Relaxed crystal structures

LaBiO3 (R3c), relaxed in B3LYP:
{"group": "R3c", "cell": {"a": 6.502, "c": 16.454}, "sites": [["La", "6a", 0, 0, 0], ["Bi", "6a", 0, 0, 0.2], ["O", "18b", 0.0595, 0.2811, 0.1193]]}

La16Bi15InO48 (R3), relaxed in B3LYP:
{"group": "R3", "cell": {"a": 12.683, "c": 31.19}, "sites": [["La", "3a", 0, 0, 0], ["La", "3a", 0, 0, 0.2426], ["La", "3a", 0, 0, 0.4923], ["La", "3a", 0, 0, 0.7431], ["La", "9b", 0.0002, 0.5007, 0.9933], ["La", "9b", 0.0001, 0.5019, 0.2433], ["La", "9b", 0.0076, 0.4978, 0.7444], ["La", "9b", 0.1685, 0.829, 0.8266], ["Bi", "3a", 0, 0, 0.3493], ["Bi", "3a", 0, 0, 0.5991], ["Bi", "3a", 0, 0, 0.849], ["Bi", "9b", 0.0028, 0.4961, 0.8517], ["Bi", "9b", 0.0031, 0.4989, 0.6002], ["Bi", "9b", 0.1622, 0.8288, 0.433], ["Bi", "9b", 0.1668, 0.8325, 0.6835], ["In", "3a", 0, 0, 0.105], ["O", "9b", 0.008, 0.1369, 0.5529], ["O", "9b", 0.0083, 0.3692, 0.8067], ["O", "9b", 0.0109, 0.3729, 0.3044], ["O", "9b", 0.0108, 0.6352, 0.5539], ["O", "9b", 0.012, 0.8747, 0.3043], ["O", "9b", 0.0145, 0.6448, 0.0554], ["O", "9b", 0.0178, 0.8765, 0.8042], ["O", "9b", 0.0275, 0.2075, 0.8877], ["O", "9b", 0.0277, 0.8219, 0.6362], ["O", "9b", 0.0292, 0.2088, 0.3889], ["O", "9b", 0.0299, 0.8542, 0.14], ["O", "9b", 0.1374, 0.0038, 0.0578], ["O", "9b", 0.1734, 0.469, 0.8893], ["O", "9b", 0.1738, 0.7114, 0.1387], ["O", "9b", 0.1786, 0.707, 0.6393], ["O", "9b", 0.1837, 0.4696, 0.3875]]}

La16LuBi15O48 (R3), relaxed in B3LYP:
{"group": "R3", "cell": {"a": 12.722, "c": 31.366}, "sites": [["La", "3a", 0, 0, 0], ["La", "3a", 0, 0, 0.2453], ["La", "3a", 0, 0, 0.4941], ["La", "3a", 0, 0, 0.7443], ["La", "9b", 0.0005, 0.5016, 0.2447], ["La", "9b", 0.0058, 0.4973, 0.745], ["La", "9b", 0.1655, 0.832, 0.3282], ["La", "9b", 0.1672, 0.83, 0.8281], ["Lu", "3a", 0, 0, 0.1053], ["Bi", "3a", 0, 0, 0.3509], ["Bi", "3a", 0, 0, 0.5998], ["Bi", "3a", 0, 0, 0.8499], ["Bi", "9b", 0.0001, 0.5043, 0.1005], ["Bi", "9b", 0.0025, 0.499, 0.6007], ["Bi", "9b", 0.005, 0.4986, 0.8513], ["Bi", "9b", 0.1668, 0.335, 0.684], ["O", "9b", 0.0042, 0.1354, 0.0584], ["O", "9b", 0.011, 0.1372, 0.5546], ["O", "9b", 0.0117, 0.3717, 0.8072], ["O", "9b", 0.0124, 0.6359, 0.5551], ["O", "9b", 0.0122, 0.875, 0.3063], ["O", "9b", 0.0127, 0.3737, 0.3057], ["O", "9b", 0.0146, 0.6438, 0.0568], ["O", "9b", 0.0178, 0.8773, 0.8055], ["O", "9b", 0.0277, 0.2094, 0.8887], ["O", "9b", 0.0288, 0.8203, 0.6382], ["O", "9b", 0.0301, 0.2096, 0.3899], ["O", "9b", 0.0299, 0.8497, 0.1407], ["O", "9b", 0.1758, 0.7122, 0.1398], ["O", "9b", 0.1768, 0.4703, 0.8903], ["O", "9b", 0.1805, 0.709, 0.64], ["O", "9b", 0.1844, 0.4699, 0.3889]]}

La16Bi16O47Se (P1), relaxed in B3LYP:
{"group": "P1", "cell": {"a": 13.109, "b": 13.242, "c": 13.37, "alpha": 61.23, "beta": 118.94, "gamma": 120.87}, "sites": [["La", "1a", 0.0022, 0.4978, 0.5066], ["La", "1a", 0.2768, 0.2135, 0.2843], ["La", "1a", 0.018, 0.5146, 0.0107], ["La", "1a", 0.254, 0.2464, 0.7543], ["La", "1a", 0.0081, 0.9962, 0.5058], ["La", "1a", 0.2596, 0.7477, 0.2595], ["La", "1a", 0.0025, 0.9979, 0.0088], ["La", "1a", 0.262, 0.7502, 0.7545], ["La", "1a", 0.4893, 0.4851, 0.4946], ["La", "1a", 0.7598, 0.2506, 0.258], ["La", "1a", 0.5071, 0.4957, 0.007], ["La", "1a", 0.7597, 0.2551, 0.7592], ["La", "1a", 0.5184, 0.9906, 0.5168], ["La", "1a", 0.7501, 0.7445, 0.2551], ["La", "1a", 0.5127, 1.0097, 0.0026], ["La", "1a", 0.7558, 0.7548, 0.7506], ["Bi", "1a", 0.1081, 0.3995, 0.8025], ["Bi", "1a", 0.3638, 0.1309, 0.5746], ["Bi", "1a", 0.0805, 0.4095, 0.3228], ["Bi", "1a", 0.3544, 0.1487, 0.0499], ["Bi", "1a", 0.1066, 0.896, 0.8016], ["Bi", "1a", 0.3555, 0.6459, 0.5558], ["Bi", "1a", 0.0966, 0.8801, 0.3053], ["Bi", "1a", 0.3761, 0.6617, 0.0568], ["Bi", "1a", 0.6063, 0.4118, 0.7934], ["Bi", "1a", 0.8429, 0.1171, 0.5674], ["Bi", "1a", 0.615, 0.3974, 0.3034], ["Bi", "1a", 0.8689, 0.1687, 0.0558], ["Bi", "1a", 0.5925, 0.9036, 0.8264], ["Bi", "1a", 0.8438, 0.647, 0.5498], ["Bi", "1a", 0.6057, 0.9, 0.2977], ["Bi", "1a", 0.8549, 0.6536, 0.0483], ["Se", "1a", 0.2618, 0.4567, 0.2079], ["O", "1a", 0.1068, 0.0645, 0.1965], ["O", "1a", 0.4339, 0.3124, 0.1955], ["O", "1a", 0.4427, 0.3042, 0.4591], ["O", "1a", 0.3566, 0.0583, 0.4569], ["O", "1a", 0.1871, 0.1388, 0.4486], ["O", "1a", 0.1671, 0.3971, 0.6817], ["O", "1a", 0.1045, 0.0746, 0.685], ["O", "1a", 0.4227, 0.3376, 0.6789], ["O", "1a", 0.4142, 0.3292, 0.9317], ["O", "1a", 0.3574, 0.0894, 0.9295], ["O", "1a", 0.1722, 0.1441, 0.9355], ["O", "1a", 0.1661, 0.8909, 0.1865], ["O", "1a", 0.0839, 0.5833, 0.1886], ["O", "1a", 0.423, 0.8402, 0.1771], ["O", "1a", 0.4241, 0.8265, 0.4373], ["O", "1a", 0.3447, 0.5786, 0.4358], ["O", "1a", 0.1752, 0.6515, 0.4402], ["O", "1a", 0.1708, 0.897, 0.6828], ["O", "1a", 0.1125, 0.5797, 0.6898], ["O", "1a", 0.4438, 0.8275, 0.69], ["O", "1a", 0.4586, 0.8861, 0.8853], ["O", "1a", 0.3671, 0.5997, 0.9319], ["O", "1a", 0.1986, 0.6776, 0.936], ["O", "1a", 0.6759, 0.4049, 0.1784], ["O", "1a", 0.6097, 0.0806, 0.1848], ["O", "1a", 0.9326, 0.3359, 0.1813], ["O", "1a", 0.9419, 0.3764, 0.3896], ["O", "1a", 0.8563, 0.0858, 0.4347], ["O", "1a", 0.6854, 0.1655, 0.4343], ["O", "1a", 0.6736, 0.407, 0.6819], ["O", "1a", 0.6071, 0.0776, 0.6947], ["O", "1a", 0.9248, 0.3397, 0.6847], ["O", "1a", 0.9335, 0.3478, 0.9371], ["O", "1a", 0.865, 0.1005, 0.9384], ["O", "1a", 0.6863, 0.1648, 0.9401], ["O", "1a", 0.6664, 0.8991, 0.1776], ["O", "1a", 0.6004, 0.5729, 0.183], ["O", "1a", 0.9163, 0.8256, 0.1807], ["O", "1a", 0.9085, 0.8281, 0.4303], ["O", "1a", 0.8529, 0.5862, 0.4343], ["O", "1a", 0.6629, 0.6412, 0.429], ["O", "1a", 0.7138, 0.9408, 0.636], ["O", "1a", 0.6036, 0.5871, 0.6734], ["O", "1a", 0.9252, 0.8303, 0.6831], ["O", "1a", 0.9128, 0.8359, 0.9282], ["O", "1a", 0.8659, 0.5965, 0.9306], ["O", "1a", 0.6708, 0.6429, 0.9278]]}

La16Bi15AlO48 (R3), relaxed in B3LYP:
{"group": "R3", "cell": {"a": 12.982, "c": 33.09}, "sites": [["La", "3a", 0, 0, 0], ["La", "3a", 0, 0, 0.2407], ["La", "3a", 0, 0, 0.4908], ["La", "3a", 0, 0, 0.741], ["La", "9b", 0.0022, 0.5004, 0.4909], ["La", "9b", 0.1659, 0.3336, 0.3236], ["La", "9b", 0.1666, 0.3343, 0.0747], ["La", "9b", 0.1681, 0.8295, 0.5728], ["Bi", "3a", 0, 0, 0.1415], ["Bi", "3a", 0, 0, 0.3909], ["Bi", "3a", 0, 0, 0.6412], ["Bi", "9b", 0.0003, 0.5007, 0.6415], ["Bi", "9b", 0.0012, 0.5019, 0.3911], ["Bi", "9b", 0.0016, 0.5018, 0.1402], ["Bi", "9b", 0.1654, 0.3342, 0.2243], ["Al", "3a", 0, 0, 0.9138], ["O", "9b", 0.0535, 0.8614, 0.5139], ["O", "9b", 0.0546, 0.1926, 0.2646], ["O", "9b", 0.0545, 0.3602, 0.5138], ["O", "9b", 0.0545, 0.692, 0.7646], ["O", "9b", 0.0551, 0.8623, 0.0161], ["O", "9b", 0.0558, 0.1927, 0.7646], ["O", "9b", 0.0566, 0.3629, 0.0146], ["O", "9b", 0.0577, 0.693, 0.2643], ["O", "9b", 0.1331, 0.4435, 0.2642], ["O", "9b", 0.1361, 0.6923, 0.0145], ["O", "9b", 0.1357, 0.6931, 0.5135], ["O", "9b", 0.1365, 0.0292, 0.931], ["O", "9b", 0.1386, 0.4453, 0.7638], ["O", "9b", 0.1399, 0.0282, 0.431], ["O", "9b", 0.1413, 0.1091, 0.6814], ["O", "9b", 0.1417, 0.1094, 0.1813]]}

La16Bi16O47S (P1), relaxed in B3LYP:
{"group": "P1", "cell": {"a": 13.06, "b": 13.188, "c": 13.297, "alpha": 61.08, "beta": 119.04, "gamma": 120.82}, "sites": [["La", "1a", 0.0022, 0.4978, 0.5066], ["La", "1a", 0.2728, 0.2198, 0.2807], ["La", "1a", 0.0157, 0.5129, 0.0097], ["La", "1a", 0.253, 0.2467, 0.7553], ["La", "1a", 0.0075, 0.9964, 0.5066], ["La", "1a", 0.2584, 0.7491, 0.2591], ["La", "1a", 0.0017, 0.9984, 0.009], ["La", "1a", 0.2616, 0.7513, 0.7562], ["La", "1a", 0.4906, 0.4878, 0.4968], ["La", "1a", 0.7601, 0.2522, 0.2585], ["La", "1a", 0.5062, 0.4951, 0.0081], ["La", "1a", 0.7592, 0.2548, 0.7593], ["La", "1a", 0.5165, 0.9929, 0.5156], ["La", "1a", 0.7498, 0.7457, 0.2557], ["La", "1a", 0.5104, 1.0074, 0.0038], ["La", "1a", 0.7543, 0.7537, 0.7515], ["Bi", "1a", 0.1086, 0.401, 0.8049], ["Bi", "1a", 0.3636, 0.1346, 0.5739], ["Bi", "1a", 0.0842, 0.4076, 0.3233], ["Bi", "1a", 0.3541, 0.1473, 0.053], ["Bi", "1a", 0.1055, 0.8961, 0.8047], ["Bi", "1a", 0.3553, 0.6467, 0.5576], ["Bi", "1a", 0.0978, 0.883, 0.3077], ["Bi", "1a", 0.3711, 0.653, 0.0623], ["Bi", "1a", 0.6057, 0.4088, 0.7972], ["Bi", "1a", 0.8433, 0.1174, 0.5697], ["Bi", "1a", 0.6134, 0.3973, 0.3068], ["Bi", "1a", 0.8658, 0.1658, 0.0578], ["Bi", "1a", 0.5933, 0.9027, 0.8272], ["Bi", "1a", 0.8457, 0.6464, 0.5527], ["Bi", "1a", 0.6064, 0.9011, 0.3014], ["Bi", "1a", 0.855, 0.6529, 0.0512], ["S", "1a", 0.2494, 0.4533, 0.1969], ["O", "1a", 0.1022, 0.0669, 0.1962], ["O", "1a", 0.4325, 0.3127, 0.1952], ["O", "1a", 0.4415, 0.3092, 0.4554], ["O", "1a", 0.3534, 0.0609, 0.4548], ["O", "1a", 0.1859, 0.1443, 0.4484], ["O", "1a", 0.1709, 0.4024, 0.683], ["O", "1a", 0.0989, 0.0744, 0.6864], ["O", "1a", 0.4222, 0.3336, 0.6807], ["O", "1a", 0.4181, 0.3281, 0.9335], ["O", "1a", 0.3515, 0.0844, 0.9311], ["O", "1a", 0.1724, 0.1488, 0.9367], ["O", "1a", 0.1687, 0.8966, 0.187], ["O", "1a", 0.085, 0.5824, 0.1889], ["O", "1a", 0.4235, 0.8375, 0.1797], ["O", "1a", 0.4258, 0.8274, 0.4374], ["O", "1a", 0.3411, 0.5769, 0.4361], ["O", "1a", 0.1751, 0.656, 0.4405], ["O", "1a", 0.1733, 0.9017, 0.6848], ["O", "1a", 0.108, 0.5808, 0.6902], ["O", "1a", 0.4422, 0.8264, 0.6899], ["O", "1a", 0.4598, 0.8826, 0.8893], ["O", "1a", 0.3611, 0.5939, 0.9338], ["O", "1a", 0.1965, 0.678, 0.9372], ["O", "1a", 0.6782, 0.4089, 0.1812], ["O", "1a", 0.6054, 0.0813, 0.1863], ["O", "1a", 0.9325, 0.3338, 0.1815], ["O", "1a", 0.9466, 0.3752, 0.392], ["O", "1a", 0.853, 0.0838, 0.4352], ["O", "1a", 0.6859, 0.1686, 0.4355], ["O", "1a", 0.6745, 0.4093, 0.6824], ["O", "1a", 0.6043, 0.0776, 0.694], ["O", "1a", 0.9254, 0.3375, 0.6857], ["O", "1a", 0.9327, 0.345, 0.9367], ["O", "1a", 0.858, 0.0951, 0.9389], ["O", "1a", 0.6835, 0.1665, 0.9404], ["O", "1a", 0.67, 0.9038, 0.18], ["O", "1a", 0.5951, 0.5728, 0.1852], ["O", "1a", 0.917, 0.8243, 0.1824], ["O", "1a", 0.9132, 0.8278, 0.4319], ["O", "1a", 0.8486, 0.5825, 0.4348], ["O", "1a", 0.6646, 0.646, 0.4312], ["O", "1a", 0.7128, 0.9413, 0.6384], ["O", "1a", 0.5988, 0.5847, 0.6758], ["O", "1a", 0.9242, 0.8275, 0.6843], ["O", "1a", 0.9162, 0.8354, 0.9294], ["O", "1a", 0.8598, 0.5918, 0.9317], ["O", "1a", 0.6709, 0.6473, 0.9301]]}

La16Bi15ScO48 (R3), relaxed in B3LYP:
{"group": "R3", "cell": {"a": 12.715, "c": 31.298}, "sites": [["La", "3a", 0, 0, 0], ["La", "3a", 0, 0, 0.2438], ["La", "3a", 0, 0, 0.4936], ["La", "3a", 0, 0, 0.7442], ["La", "9b", 0.0008, 0.5001, 0.9946], ["La", "9b", 0.008, 0.4993, 0.7455], ["La", "9b", 0.1656, 0.8319, 0.5775], ["La", "9b", 0.1681, 0.829, 0.8272], ["Bi", "3a", 0, 0, 0.3501], ["Bi", "3a", 0, 0, 0.5994], ["Bi", "3a", 0, 0, 0.8496], ["Bi", "9b", 0.0003, 0.5035, 0.1004], ["Bi", "9b", 0.0005, 0.5016, 0.3504], ["Bi", "9b", 0.0022, 0.4992, 0.6003], ["Bi", "9b", 0.0057, 0.4993, 0.8513], ["Sc", "3a", 0, 0, 0.1013], ["O", "9b", 0.0024, 0.1295, 0.0609], ["O", "9b", 0.0103, 0.3706, 0.807], ["O", "9b", 0.012, 0.6357, 0.5549], ["O", "9b", 0.0132, 0.1378, 0.5545], ["O", "9b", 0.0125, 0.3751, 0.3053], ["O", "9b", 0.0132, 0.8758, 0.3054], ["O", "9b", 0.0147, 0.6435, 0.0564], ["O", "9b", 0.0176, 0.8768, 0.8052], ["O", "9b", 0.0279, 0.2088, 0.8885], ["O", "9b", 0.0281, 0.8191, 0.6383], ["O", "9b", 0.0287, 0.2099, 0.3896], ["O", "9b", 0.0311, 0.8493, 0.1408], ["O", "9b", 0.1754, 0.7118, 0.1395], ["O", "9b", 0.1762, 0.4699, 0.8897], ["O", "9b", 0.18, 0.7076, 0.6404], ["O", "9b", 0.1837, 0.4701, 0.3885]]}

La16Bi15GaO48 (R3), relaxed in B3LYP:
{"group": "R3", "cell": {"a": 12.984, "c": 33.064}, "sites": [["La", "3a", 0, 0, 0], ["La", "3a", 0, 0, 0.2414], ["La", "3a", 0, 0, 0.4912], ["La", "3a", 0, 0, 0.7416], ["La", "9b", 0.0023, 0.5004, 0.4916], ["La", "9b", 0.1661, 0.3335, 0.3242], ["La", "9b", 0.1666, 0.3344, 0.0754], ["La", "9b", 0.1673, 0.8306, 0.5732], ["Bi", "3a", 0, 0, 0.1421], ["Bi", "3a", 0, 0, 0.3913], ["Bi", "3a", 0, 0, 0.6417], ["Bi", "9b", 0.0005, 0.5007, 0.642], ["Bi", "9b", 0.0013, 0.5018, 0.1406], ["Bi", "9b", 0.001, 0.5019, 0.3917], ["Bi", "9b", 0.1655, 0.3338, 0.2247], ["Ga", "3a", 0, 0, 0.9121], ["O", "9b", 0.0532, 0.8611, 0.5143], ["O", "9b", 0.0542, 0.3595, 0.5142], ["O", "9b", 0.0545, 0.692, 0.7653], ["O", "9b", 0.0546, 0.1927, 0.2653], ["O", "9b", 0.055, 0.8623, 0.0167], ["O", "9b", 0.0558, 0.1927, 0.7652], ["O", "9b", 0.0563, 0.3627, 0.0152], ["O", "9b", 0.0574, 0.693, 0.2648], ["O", "9b", 0.1342, 0.444, 0.2646], ["O", "9b", 0.1361, 0.6922, 0.0152], ["O", "9b", 0.1359, 0.6933, 0.5141], ["O", "9b", 0.1385, 0.4452, 0.7645], ["O", "9b", 0.14, 0.0263, 0.9327], ["O", "9b", 0.1398, 0.0276, 0.4314], ["O", "9b", 0.1412, 0.1093, 0.6819], ["O", "9b", 0.1417, 0.1093, 0.182]]}

La16Bi15GaO48 (R3), relaxed in HSE06:
{"group": "R3", "cell": {"a": 12.545, "c": 29.731}, "sites": [["La", "3a", 0, 0, 0], ["La", "3a", 0, 0, 0.2325], ["La", "3a", 0, 0, 0.4873], ["La", "3a", 0, 0, 0.7385], ["La", "9b", 0.0028, 0.4995, 0.9887], ["La", "9b", 0.0107, 0.4967, 0.7423], ["La", "9b", 0.1669, 0.8306, 0.5719], ["La", "9b", 0.1724, 0.8272, 0.8215], ["Bi", "3a", 0, 0, 0.3456], ["Bi", "3a", 0, 0, 0.5979], ["Bi", "3a", 0, 0, 0.848], ["Bi", "9b", 0.0032, 0.4993, 0.5999], ["Bi", "9b", 0.0041, 0.4974, 0.8531], ["Bi", "9b", 0.0036, 0.5063, 0.3499], ["Bi", "9b", 0.1606, 0.8262, 0.4327], ["Ga", "3a", 0, 0, 0.1026], ["O", "9b", 0.0015, 0.3654, 0.8055], ["O", "9b", 0.007, 0.6326, 0.5513], ["O", "9b", 0.0081, 0.3738, 0.3014], ["O", "9b", 0.0096, 0.8737, 0.2989], ["O", "9b", 0.0117, 0.1368, 0.5501], ["O", "9b", 0.0122, 0.647, 0.0529], ["O", "9b", 0.0165, 0.8744, 0.8007], ["O", "9b", 0.0281, 0.8208, 0.6339], ["O", "9b", 0.0305, 0.2049, 0.8849], ["O", "9b", 0.0301, 0.208, 0.3862], ["O", "9b", 0.0348, 0.8668, 0.143], ["O", "9b", 0.1358, 0.0144, 0.0639], ["O", "9b", 0.1666, 0.4647, 0.8872], ["O", "9b", 0.1688, 0.7111, 0.1361], ["O", "9b", 0.1777, 0.7049, 0.6391], ["O", "9b", 0.1826, 0.4675, 0.3842]]}
